Relaxed surfaces of NaZnAsO4 (P63)

Miller indices refer to the conventional cell with roughly a = 9.0 Å, c = 8.2 Å. A slab's termination, or an adsorbate's site, needn't be the most stable one. Unless it was free, the lattice is the bulk crystal's, which may come from another functional.

A (0001) slab (12 As, 12 Na, 48 O and 12 Zn atoms), relaxed in r2SCAN with the first 38 atoms held:
84
Lattice="8.9755 0 0 -4.4878 7.773 0 0 0 30.5407" pbc="T T F"
Na 0 0 12.106
Na 4.488 2.591 12.204
O -0.594 3.075 12.26
O 2.122 5.721 12.26
O -1.528 6.75 12.26
As -1.282 2.656 13.741
As 2.829 5.335 13.741
As -1.547 7.555 13.741
O 1.557 0.753 13.795
O 7.544 0.972 13.795
O 4.361 6.048 13.795
O 4.304 0.774 13.921
O 6.153 3.34 13.921
O 3.007 3.659 13.921
Zn 6 0.12 14.614
Zn 1.591 2.517 14.614
Zn 5.872 5.136 14.614
O -0.202 3.203 14.928
O 1.815 5.997 14.928
O -1.613 6.346 14.928
Na 4.488 2.591 15.613
Na 0 0 16.208
Na 0 5.182 16.306
O 6.015 1.023 16.361
O 2.366 2.052 16.361
O 5.082 4.698 16.361
As 6.035 0.218 17.842
As 1.659 2.438 17.842
As 5.77 5.117 17.842
O 0.126 1.725 17.897
O -3.057 6.801 17.897
O 2.93 7.02 17.897
O 1.481 4.114 18.022
O -1.665 4.433 18.022
O 0.184 6.999 18.022
Zn -1.384 2.637 18.716
Zn 2.896 5.256 18.716
Zn -1.512 7.653 18.716
Na 4.488 2.591 7.696
O 6.023 0.952 8.042
O 2.301 2.081 8.042
O 5.139 4.74 8.042
Na 0 0 8.237
Na 0 5.182 8.467
As 6.025 0.239 9.539
As 1.682 2.436 9.539
As 5.756 5.098 9.539
O 0.117 1.774 9.665
O -3.01 6.784 9.665
O 2.893 6.988 9.665
O 1.498 4.118 9.801
O -1.67 4.416 9.801
O 0.172 7.011 9.801
Zn -1.401 2.627 10.515
Zn 2.913 5.246 10.515
Zn -1.512 7.673 10.515
O 6.089 1.418 10.776
O 2.671 1.791 10.776
O 4.703 4.565 10.776
Na 0 5.182 11.544
O 6.101 1.426 19.033
O 2.672 1.777 19.033
O 4.691 4.57 19.033
Na 0 5.182 19.677
Na 0 0 20.177
Na 4.488 2.591 20.457
O -0.553 3.065 20.463
O 2.109 5.762 20.463
O -1.557 6.719 20.463
O 1.57 0.869 21.832
O 7.438 0.925 21.832
O 4.455 5.979 21.832
As -1.29 2.588 21.915
As 2.892 5.362 21.915
As -1.602 7.597 21.915
O 4.282 0.769 22.094
O 6.169 3.324 22.094
O 3.013 3.68 22.094
Zn 1.498 2.658 22.45
Zn -2.935 5.147 22.45
Zn 1.437 7.741 22.45
O -0.218 3.036 23.132
O 1.968 6.066 23.132
O -1.75 6.444 23.132

A (11-20) slab (18 As, 18 Na, 72 O and 18 Zn atoms), relaxed in r2SCAN with the first 54 atoms held:
126
Lattice="8.203 0 0 0 15.546 0 0 0 28.2833" pbc="T T F"
O 6.921 4.57 11.696
O 5.914 14.772 11.714
O 5.788 9.498 11.771
Na 0.096 2.591 11.898
Na 3.505 2.591 11.898
Na 4.1 7.773 11.898
Na 8.201 7.773 11.898
Na 4.197 12.955 11.898
Na 7.606 12.955 11.898
O 1.687 6.048 12.024
O 1.813 0.774 12.082
O 2.819 10.976 12.1
O 0.152 10.848 12.492
As 1.632 10.429 13.18
O 1.687 8.745 13.329
Zn 6.608 10.41 13.282
O 1.813 3.659 13.379
O 0.152 14.523 13.425
As 1.632 15.329 13.445
Zn 6.608 15.427 13.41
Zn 6.608 5.256 13.489
O 5.788 7.02 13.455
O 2.819 14.119 13.511
As 1.632 5.335 13.557
O 5.914 12.206 13.563
O 6.921 1.776 13.712
O 4.253 2.052 14.019
O 0.152 5.721 14.264
O 2.819 5.997 14.571
As 5.734 2.438 14.727
O 1.813 11.113 14.72
O 1.687 0.753 14.828
Zn 2.506 2.517 14.794
As 5.734 7.991 14.839
O 6.921 9.2 14.773
O 5.914 4.114 14.904
Zn 2.506 7.893 14.873
O 4.253 8.796 14.858
Zn 2.506 12.909 15.001
O 5.788 14.574 14.954
As 5.734 12.89 15.103
O 4.253 12.471 15.791
O 5.914 6.999 16.201
O 6.921 12.343 16.184
O 5.788 1.725 16.259
Na 4.1 0 16.386
Na 8.201 0 16.386
Na 4.197 5.182 16.386
Na 7.606 5.182 16.386
Na 0.096 10.364 16.386
Na 3.505 10.364 16.386
O 1.687 13.821 16.512
O 2.819 3.203 16.587
O 1.813 8.547 16.57
O 2.235 8.316 7.347
Na 3.366 10.141 7.489
O 1.198 13.806 7.614
Na 0.045 0.16 7.712
O 2.873 3.343 7.672
Na 4.06 5.134 7.708
O 0.134 2.705 7.798
O 0.215 6.72 8.502
As 1.684 2.657 8.56
As 1.7 7.558 8.704
O 1.81 0.995 8.828
O 2.205 11.474 8.793
As 1.54 13.011 9.013
O 6.076 14.898 8.965
Zn 7.028 2.973 9.091
O 5.865 4.439 9.111
O 6.678 9.607 9.105
O 2.847 6.379 9.165
Zn 7.051 7.773 9.167
Zn 6.53 13.098 9.314
O 4.057 9.51 9.692
O 0.072 12.743 9.858
O 1.506 3.397 10.122
O 1.332 8.572 10.06
O 2.579 13.773 10.143
As 5.522 10.126 10.225
Zn 2.54 0.115 10.337
Zn 2.314 10.259 10.294
O 5.494 11.832 10.268
As 5.786 0.286 10.369
O 4.295 1.028 10.405
O 6.963 1.505 10.361
O 5.916 6.839 10.447
Zn 2.377 5.083 10.484
As 5.721 5.167 10.642
O 4.221 4.792 11.306
O 0.119 2.981 16.977
As 1.619 2.606 17.641
O 1.814 0.934 17.836
Zn 6.478 2.69 17.799
O 2.862 6.268 17.922
O 0.193 6.745 17.878
As 1.685 7.487 17.914
Zn 6.642 7.658 17.947
O 1.392 11.487 18.015
Zn 6.416 13.06 17.989
O 6.681 9.546 18.14
As 1.421 13.193 18.059
O 5.608 4.376 18.161
O 5.434 14.747 18.224
O 4.174 10.576 18.425
O 8.158 13.809 18.592
Zn 2.428 10.221 18.97
Zn 2.95 0 19.117
O 6.948 1.394 19.118
O 1.763 3.334 19.172
Zn 2.927 4.8 19.192
O 2.577 13.712 19.179
O 1.975 8.422 19.318
As 5.642 10.308 19.27
O 5.911 6.778 19.455
O 6.307 11.846 19.49
As 5.802 0.215 19.579
As 5.785 5.116 19.723
O 4.316 1.053 19.781
O 4.235 5.068 20.485
Na 8.162 2.639 20.575
O 6.974 4.43 20.611
Na 4.146 7.613 20.571
O 5.3 9.513 20.669
Na 7.467 13.179 20.794
O 6.336 15.004 20.936

A (10-10) slab (12 As, 12 Na, 48 O and 12 Zn atoms), relaxed in r2SCAN with the first 38 atoms held:
84
Lattice="8.203 0 0 0 8.9755 0 0 0 30.8207" pbc="T T F"
O 0.152 3.894 11.912
O 2.819 4.286 12.04
O 1.813 1.665 12.177
O 1.813 7.494 12.496
O 5.914 5.969 12.951
O 5.914 2.822 13.27
O 6.921 0.202 13.407
O 4.253 0.594 13.535
As 5.734 1.282 13.954
Zn 2.506 1.384 13.973
Na 4.197 4.488 14.019
Na 7.606 4.488 14.019
Zn 6.608 7.384 14.093
As 1.632 7.317 14.172
O 0.152 6.609 14.558
O 2.819 6.302 14.834
O 1.687 8.849 14.884
O 2.819 2.875 15.183
O 5.788 1.431 15.638
O 0.152 2.96 15.587
O 5.914 4.672 15.835
O 5.788 7.418 15.857
As 1.632 2.941 16.392
Zn 6.608 2.976 16.49
Na 4.1 0 16.61
Na 8.201 0 16.61
Zn 2.506 6 16.729
As 5.734 6.035 16.827
O 1.687 1.557 17.363
O 1.813 4.304 17.384
O 4.253 6.015 17.633
O 1.687 7.544 17.582
O 6.921 6.101 18.037
O 5.788 0.126 18.335
O 6.921 2.673 18.386
O 4.253 2.366 18.662
As 5.734 1.659 19.048
Zn 2.506 1.591 19.127
O 2.895 6.838 7.681
O 8.187 6.686 7.871
O 6.188 0.387 8.012
O 5.554 3.111 8.269
Na 4.119 4.939 8.626
As 1.524 6.975 8.56
Zn 7.139 7.997 8.814
As 5.591 1.626 8.992
Na 7.823 4.482 8.958
Zn 2.225 1.182 9.255
O 1.201 8.573 9.273
O 4.062 1.143 9.603
O 1.588 2.911 9.794
O 1.523 5.822 9.812
O 6.613 1.619 10.383
O 5.951 4.774 10.469
O 6.904 7.372 10.687
O 4.255 6.844 10.886
As 5.786 6.254 11.269
Zn 2.53 6.081 11.399
Na 0.049 0.066 11.529
As 1.623 3.212 11.478
Zn 6.556 3.189 11.457
Na 3.724 8.936 11.49
Na 0.107 4.526 19.122
Na 3.565 4.451 19.074
Zn 6.616 7.579 19.274
As 1.632 7.683 19.267
O 0.17 8.418 19.677
O 2.855 8.739 19.765
O 1.705 6.145 19.982
O 1.783 2.975 20.318
O 5.95 1.544 20.733
O 6.874 4.783 21.017
O 4.252 5.382 20.985
O 6.036 7.4 21.106
Zn 6.978 3.011 21.53
Na 4.27 0.013 21.587
Zn 2.473 5.296 21.553
As 5.709 5.831 21.756
Na 7.68 8.852 21.838
As 1.707 2.567 22.016
O 0.124 1.967 22.301
O 2.825 1.447 22.43
O 1.757 4.098 22.757
O 5.681 5.848 23.377

A (21-30) slab (24 As, 24 Na, 96 O and 24 Zn atoms), relaxed in r2SCAN with the first 79 atoms held:
168
Lattice="8.203 0 0 0 23.747 0 0 0 28.9081" pbc="T T F"
As 5.734 4.419 11.727
As 1.632 12.558 11.718
O 0.152 18.173 11.714
O 5.914 22.173 11.692
O 5.788 6.101 11.899
O 5.788 14.232 11.937
O 1.687 7.819 12.101
O 1.687 15.95 12.139
O 4.253 3.877 12.323
As 5.734 9.493 12.32
As 1.632 17.631 12.311
O 1.813 23.624 12.346
Zn 2.506 9.557 12.401
Zn 6.608 17.593 12.407
Na 0.096 1.696 12.508
Na 3.505 1.696 12.508
O 0.152 12.804 12.486
O 6.921 3.678 12.684
O 5.914 11.105 12.811
O 2.819 13.016 12.839
O 5.914 19.304 13.023
O 1.687 5.067 13.286
O 2.819 21.193 13.333
O 0.152 21.605 13.326
Na 4.1 6.785 13.488
Na 8.201 6.785 13.488
Zn 2.506 14.821 13.494
As 5.734 14.924 13.479
As 1.632 22.393 13.497
Zn 6.608 22.496 13.481
O 6.921 16.124 13.643
O 5.788 8.503 13.69
O 4.253 15.711 13.65
O 1.813 18.012 13.953
O 6.921 0.553 14.136
O 1.813 2.465 14.165
O 2.819 9.892 14.291
O 4.253 0.766 14.49
Na 4.197 11.873 14.467
Na 7.606 11.873 14.467
Zn 6.608 4.012 14.575
O 5.914 13.692 14.63
Zn 2.506 19.723 14.568
As 1.632 4.077 14.656
O 0.152 9.692 14.652
As 5.734 19.685 14.665
O 5.788 21.367 14.837
O 5.788 5.751 14.875
O 1.687 23.085 15.039
O 1.687 7.469 15.077
As 1.632 9.15 15.249
As 5.734 1.011 15.258
Zn 2.506 1.076 15.339
Zn 6.608 9.112 15.345
O 1.813 15.143 15.284
O 4.253 19.143 15.261
O 0.152 4.323 15.423
Na 0.096 16.962 15.446
Na 3.505 16.962 15.446
O 6.921 18.944 15.622
O 5.914 2.624 15.749
O 2.819 4.535 15.777
O 5.914 10.823 15.961
O 1.687 20.333 16.224
O 2.819 12.712 16.271
O 0.152 13.124 16.263
Zn 2.506 6.34 16.432
As 5.734 6.443 16.417
As 1.632 13.912 16.435
Zn 6.608 14.015 16.419
Na 4.1 22.051 16.426
Na 8.201 22.051 16.426
O 5.788 0.022 16.628
O 4.253 7.23 16.588
O 6.921 7.643 16.58
O 1.813 9.531 16.891
O 6.921 15.819 17.074
O 1.813 17.731 17.103
O 2.819 1.411 17.229
O 1.364 21.986 7.511
O 6.624 18.41 8.221
Na 8.003 23.342 8.281
O 1.892 19.363 8.357
O 2.681 3.433 8.53
Na 0.878 5.14 8.482
O 0.091 2.962 8.755
As 1.441 20.935 8.767
Na 4.167 4.979 8.922
Zn 6.387 20.374 8.892
O 5.744 22.334 8.945
O 4.154 17.012 8.995
O 1.667 0.766 9.142
O 1.974 8.046 9.15
As 1.63 2.43 9.332
As 5.612 17.789 9.404
Zn 3.017 18.534 9.542
O 8.097 20.94 9.536
Zn 6.813 2.392 9.771
O 5.063 19.33 10.013
O 5.888 4.006 10.083
O 2.484 21.43 10.061
O 6.946 0.628 10.334
O 0.248 6.268 10.376
O 1.676 13.626 10.435
As 5.665 23.209 10.379
Zn 2.477 23.296 10.437
O 2.865 5.856 10.504
As 1.758 7.178 10.51
Na 3.502 15.167 10.473
O 4.269 0.373 10.625
O 6.267 16.812 10.625
Zn 6.973 7.261 10.903
Na 8.098 15.205 10.887
O 1.674 2.723 11.03
O 6.967 9.079 11.238
O 1.764 10.943 11.342
O 2.89 18.346 11.461
Zn 2.434 4.393 11.643
O 4.264 9.203 11.597
Na 7.687 20.336 11.634
Na 4.095 20.435 11.676
Zn 6.604 12.55 11.909
Na 8 2.989 17.235
Zn 2.881 11.088 17.151
Na 4.249 3.47 17.312
O 4.269 15.883 17.338
O 0.291 0.471 17.608
O 5.824 5.225 17.581
Zn 6.58 19.292 17.619
As 1.597 19.353 17.602
As 5.886 11.122 17.652
O 5.785 12.803 17.745
O 1.826 14.515 18.011
Zn 2.543 16.276 17.981
O 1.957 6.752 18.245
Na 0.129 8.48 18.217
O 4.328 10.567 18.222
As 5.724 16.259 18.23
As 1.863 0.434 18.252
Zn 6.577 0.681 18.25
O 0.129 19.709 18.292
O 5.728 21.018 18.329
O 2.49 22.617 18.263
Na 3.642 8.376 18.455
O 7.056 10.298 18.454
O 5.718 17.906 18.517
O 0.312 4.623 18.631
O 2.847 19.591 18.694
Na 4.175 13.807 18.917
O 6.252 2.481 18.962
O 2.919 4.301 19.115
Zn 6.736 4.788 19.217
As 1.636 5.447 19.331
Zn 3.367 21.221 19.36
O 5.644 15.34 19.59
O 6.19 23.373 19.73
O 1.803 1.095 19.817
As 6.104 21.659 19.879
Zn 2.873 2.692 20.043
As 5.956 2.589 20.701
O 4.589 21.582 20.73
O 1.379 5.995 20.837
O 7.423 21.293 20.78
O 6.048 4.266 20.884
O 4.356 2.041 20.981
Na 8.192 23.609 20.996
O 6.913 1.625 21.635
Na 4.935 23.718 21.686
